Relaxed surfaces of Fe13Pt3 (Pm-3m)

Miller indices refer to the conventional cell with roughly a = 5.9 Å. A slab's termination, or an adsorbate's site, needn't be the most stable one. Unless it was free, the lattice is the bulk crystal's, which may come from another functional.

A (110) slab (39 Fe and 9 Pt atoms, net moment 117.8 μB), relaxed in r2SCAN with the first 24 atoms held:
48
Lattice="5.8744 0 0 0 8.3077 0 0 0 24.6465" pbc="T T F"
Fe 1.449 2.044 5.83
Fe 4.425 2.044 5.83
Fe 1.449 6.264 5.83
Fe 4.425 6.264 5.83
Fe 0 0 5.94
Fe 2.937 0 5.893
Pt 0 4.154 5.91
Fe 2.937 4.154 5.987
Fe 1.441 0 7.894
Fe 4.433 0 7.894
Fe 0 2.066 7.928
Pt 2.937 2.075 7.933
Fe 0 6.242 7.928
Pt 2.937 6.232 7.933
Fe 1.428 4.154 7.984
Fe 4.447 4.154 7.984
Pt 0 0 10.014
Fe 2.937 0 10.014
Fe 1.439 2.119 10.014
Fe 4.435 2.119 10.014
Fe 0 4.154 10.014
Fe 2.937 4.154 10.014
Fe 1.439 6.189 10.014
Fe 4.435 6.189 10.014
Fe 1.441 4.154 12.044
Fe 4.434 4.154 12.044
Fe 1.442 0 12.125
Fe 4.432 0 12.125
Fe 0 2.081 12.075
Pt 2.937 2.075 12.09
Fe 0 6.226 12.075
Pt 2.937 6.233 12.09
Fe 0 0 14.172
Fe 2.937 0 14.172
Fe 1.438 2.03 14.172
Fe 4.436 2.03 14.172
Pt 0 4.154 14.171
Fe 2.937 4.154 14.155
Fe 1.438 6.277 14.172
Fe 4.436 6.277 14.172
Fe 1.422 0 16.234
Fe 4.453 0 16.234
Fe 0 2.067 16.182
Pt 2.937 2.071 16.187
Fe 0 6.241 16.182
Pt 2.937 6.237 16.187
Fe 1.46 4.154 16.298
Fe 4.414 4.154 16.298

A (110) slab with CO added as an adsorbate (1 C, 78 Fe, 1 O and 18 Pt atoms, net moment 234.9 μB), relaxed in r2SCAN with the first 48 atoms held:
98
Lattice="5.8744 8.3077 0 -5.8744 8.3077 0 0 0 24.6465" pbc="T T F"
Fe -1.46 4.154 5.845
Fe 1.46 4.154 5.845
Fe -1.46 12.461 5.845
Fe 1.46 12.461 5.845
Fe -4.453 8.308 5.906
Fe -1.422 8.308 5.906
Fe 1.422 8.308 5.906
Fe 4.453 8.308 5.906
Fe 0 2.068 5.96
Pt -2.937 6.237 5.953
Fe 0 6.24 5.96
Pt 2.937 6.237 5.953
Pt -2.937 10.379 5.953
Fe 0 10.375 5.96
Pt 2.937 10.379 5.953
Fe 0 14.548 5.96
Fe 0 0 7.966
Fe -2.937 4.154 7.987
Pt 0 4.154 7.971
Fe 2.937 4.154 7.987
Fe -4.434 6.277 7.969
Fe -1.44 6.277 7.969
Fe 1.44 6.277 7.969
Fe 4.434 6.277 7.969
Fe -2.937 8.308 7.97
Fe 0 8.308 7.966
Fe 2.937 8.308 7.97
Fe -4.434 10.338 7.969
Fe -1.44 10.338 7.969
Fe 1.44 10.338 7.969
Fe 4.434 10.338 7.969
Pt 0 12.461 7.971
Fe -4.435 8.308 10.014
Fe -1.439 8.308 10.014
Fe 1.439 8.308 10.014
Fe 4.435 8.308 10.014
Fe 0 2.077 10.056
Fe -1.439 4.154 10.098
Fe 1.439 4.154 10.098
Pt -2.937 6.231 10.056
Fe 0 6.231 10.056
Pt 2.937 6.231 10.056
Pt -2.937 10.385 10.056
Fe 0 10.385 10.056
Pt 2.937 10.385 10.056
Fe -1.439 12.461 10.098
Fe 1.439 12.461 10.098
Fe 0 14.538 10.056
Fe -1.44 2.119 12.128
Fe 1.44 2.116 12.129
Fe -2.935 4.156 12.119
Fe 0.001 4.154 12.126
Fe -1.438 6.19 12.128
Fe 1.439 6.188 12.124
Fe -2.937 8.309 12.117
Pt -0.004 8.309 12.121
Fe 2.94 8.309 12.111
Pt 5.873 8.308 12.131
Fe -1.438 10.427 12.128
Fe 1.439 10.429 12.124
Fe -2.935 12.461 12.12
Fe 0.001 12.463 12.126
Fe -1.44 14.498 12.128
Fe 1.44 14.5 12.128
Fe -0.004 2.066 14.211
Fe -1.424 4.158 14.158
Fe 1.43 4.154 14.151
Pt -2.935 6.236 14.209
Fe 0.001 6.246 14.209
Pt 2.934 6.228 14.208
Fe -1.434 8.31 14.243
Fe 1.449 8.31 14.198
Fe 4.427 8.31 14.248
Pt -2.935 10.383 14.209
Fe 0.001 10.374 14.209
Pt 2.934 10.392 14.208
Fe -1.425 12.462 14.159
Fe 1.429 12.465 14.151
Fe -0.004 14.553 14.21
Fe -4.435 8.31 14.251
Pt 0.018 4.172 16.224
Fe 2.921 4.158 16.163
Fe -2.925 8.31 16.247
Fe 0.002 8.31 16.209
Fe 2.947 8.31 16.217
Fe 5.856 8.309 16.196
Pt 0.017 12.447 16.224
Fe 2.921 12.46 16.158
Fe -1.451 2.08 16.308
Fe -4.428 6.271 16.304
Fe -1.447 6.264 16.305
Fe 1.452 6.299 16.335
Fe -4.428 10.348 16.303
Fe 1.452 10.321 16.335
Fe -1.448 10.356 16.305
Fe -1.453 14.54 16.307
C 1.451 8.315 17.552
O 1.56 8.315 18.74

A (110) slab with CO added as an adsorbate (1 C, 78 Fe, 1 O and 18 Pt atoms, net moment 235.2 μB), relaxed in r2SCAN with the first 48 atoms held:
98
Lattice="5.8744 8.3077 0 -5.8744 8.3077 0 0 0 24.6465" pbc="T T F"
Fe -1.46 4.154 5.845
Fe 1.46 4.154 5.845
Fe -1.46 12.461 5.845
Fe 1.46 12.461 5.845
Fe -4.453 8.308 5.906
Fe -1.422 8.308 5.906
Fe 1.422 8.308 5.906
Fe 4.453 8.308 5.906
Fe 0 2.068 5.96
Pt -2.937 6.237 5.953
Fe 0 6.24 5.96
Pt 2.937 6.237 5.953
Pt -2.937 10.379 5.953
Fe 0 10.375 5.96
Pt 2.937 10.379 5.953
Fe 0 14.548 5.96
Fe 0 0 7.966
Fe -2.937 4.154 7.987
Pt 0 4.154 7.971
Fe 2.937 4.154 7.987
Fe -4.434 6.277 7.969
Fe -1.44 6.277 7.969
Fe 1.44 6.277 7.969
Fe 4.434 6.277 7.969
Fe -2.937 8.308 7.97
Fe 0 8.308 7.966
Fe 2.937 8.308 7.97
Fe -4.434 10.338 7.969
Fe -1.44 10.338 7.969
Fe 1.44 10.338 7.969
Fe 4.434 10.338 7.969
Pt 0 12.461 7.971
Fe -4.435 8.308 10.014
Fe -1.439 8.308 10.014
Fe 1.439 8.308 10.014
Fe 4.435 8.308 10.014
Fe 0 2.077 10.056
Fe -1.439 4.154 10.098
Fe 1.439 4.154 10.098
Pt -2.937 6.231 10.056
Fe 0 6.231 10.056
Pt 2.937 6.231 10.056
Pt -2.937 10.385 10.056
Fe 0 10.385 10.056
Pt 2.937 10.385 10.056
Fe -1.439 12.461 10.098
Fe 1.439 12.461 10.098
Fe 0 14.538 10.056
Fe -1.441 2.118 12.128
Fe 1.439 2.119 12.125
Fe -0.001 4.153 12.128
Fe 2.937 4.155 12.119
Fe -1.439 6.187 12.127
Fe 1.439 6.188 12.128
Pt -5.873 8.307 12.125
Fe -2.937 8.305 12.116
Pt 0 8.307 12.125
Fe 2.938 8.307 12.116
Fe -1.438 10.426 12.125
Fe 1.441 10.426 12.128
Fe 0.001 12.461 12.128
Fe 2.937 12.457 12.125
Fe -1.438 14.496 12.127
Fe 1.439 14.495 12.127
Fe -0.004 2.064 14.215
Fe -1.43 4.15 14.156
Fe 1.431 4.156 14.154
Pt -2.937 6.23 14.207
Fe 0.008 6.245 14.22
Pt 2.938 6.239 14.205
Fe -4.429 8.307 14.235
Fe -1.445 8.307 14.234
Fe 1.435 8.309 14.235
Fe 4.441 8.308 14.235
Pt -2.937 10.381 14.201
Fe 0.005 10.372 14.214
Pt 2.938 10.366 14.219
Fe -1.43 12.464 14.153
Fe 1.431 12.457 14.156
Fe -0.007 14.552 14.221
Fe -2.937 12.458 16.134
Fe 2.938 12.455 16.143
Pt 0.005 4.156 16.222
Fe -5.861 8.32 16.193
Fe -2.937 8.31 16.245
Fe -0.014 8.32 16.191
Fe 2.94 8.301 16.238
Pt -0.004 12.463 16.223
Fe -4.432 6.268 16.301
Fe -1.442 6.268 16.3
Fe 1.445 6.284 16.337
Fe 4.434 6.283 16.337
Fe -4.426 10.354 16.3
Fe -1.447 10.354 16.3
Fe 1.459 10.352 16.334
Fe 4.418 10.352 16.336
C 2.926 7.638 17.904
O 2.914 7.313 19.023

A (110) slab (78 Fe and 18 Pt atoms, net moment 235.9 μB), relaxed in r2SCAN with the first 48 atoms held:
96
Lattice="5.8744 8.3077 0 -5.8744 8.3077 0 0 0 24.6465" pbc="T T F"
Fe -1.46 4.154 5.845
Fe 1.46 4.154 5.845
Fe -1.46 12.461 5.845
Fe 1.46 12.461 5.845
Fe -4.453 8.308 5.906
Fe -1.422 8.308 5.906
Fe 1.422 8.308 5.906
Fe 4.453 8.308 5.906
Fe 0 2.068 5.96
Pt -2.937 6.237 5.953
Fe 0 6.24 5.96
Pt 2.937 6.237 5.953
Pt -2.937 10.379 5.953
Fe 0 10.375 5.96
Pt 2.937 10.379 5.953
Fe 0 14.548 5.96
Fe 0 0 7.966
Fe -2.937 4.154 7.987
Pt 0 4.154 7.971
Fe 2.937 4.154 7.987
Fe -4.434 6.277 7.969
Fe -1.44 6.277 7.969
Fe 1.44 6.277 7.969
Fe 4.434 6.277 7.969
Fe -2.937 8.308 7.97
Fe 0 8.308 7.966
Fe 2.937 8.308 7.97
Fe -4.434 10.338 7.969
Fe -1.44 10.338 7.969
Fe 1.44 10.338 7.969
Fe 4.434 10.338 7.969
Pt 0 12.461 7.971
Fe -4.435 8.308 10.014
Fe -1.439 8.308 10.014
Fe 1.439 8.308 10.014
Fe 4.435 8.308 10.014
Fe 0 2.077 10.056
Fe -1.439 4.154 10.098
Fe 1.439 4.154 10.098
Pt -2.937 6.231 10.056
Fe 0 6.231 10.056
Pt 2.937 6.231 10.056
Pt -2.937 10.385 10.056
Fe 0 10.385 10.056
Pt 2.937 10.385 10.056
Fe -1.439 12.461 10.098
Fe 1.439 12.461 10.098
Fe 0 14.538 10.056
Pt 0 -0.001 12.128
Fe -1.439 2.118 12.126
Fe 1.439 2.118 12.126
Fe -2.937 4.153 12.117
Fe 0 4.153 12.124
Fe 2.937 4.153 12.117
Fe -1.439 6.189 12.126
Fe 1.439 6.189 12.126
Fe -2.937 8.307 12.117
Pt 0 8.307 12.128
Fe 2.937 8.307 12.117
Fe -1.439 10.425 12.126
Fe 1.439 10.425 12.126
Fe 0 12.461 12.124
Fe -1.439 14.497 12.126
Fe 1.439 14.496 12.126
Fe 0 2.063 14.208
Fe -1.427 4.152 14.151
Fe 1.427 4.153 14.151
Pt -2.937 6.228 14.206
Fe 0 6.242 14.208
Pt 2.937 6.228 14.206
Fe -4.432 8.306 14.243
Fe -1.443 8.306 14.243
Fe 1.443 8.306 14.244
Fe 4.432 8.306 14.244
Pt -2.937 10.384 14.206
Fe 0 10.371 14.208
Pt 2.937 10.384 14.206
Fe -1.427 12.46 14.151
Fe 1.427 12.46 14.151
Fe 0 14.549 14.208
Pt 0 4.152 16.221
Fe -2.937 8.305 16.245
Fe 0 8.305 16.193
Fe 2.937 8.306 16.245
Fe -2.937 12.46 16.156
Pt 0 12.459 16.221
Fe 2.937 12.459 16.156
Fe 0 16.613 16.193
Fe -4.425 6.261 16.305
Fe -1.45 6.261 16.305
Fe 1.45 6.261 16.305
Fe 4.425 6.261 16.305
Fe -4.425 10.35 16.305
Fe -1.45 10.35 16.305
Fe 1.449 10.35 16.305
Fe 4.425 10.35 16.306
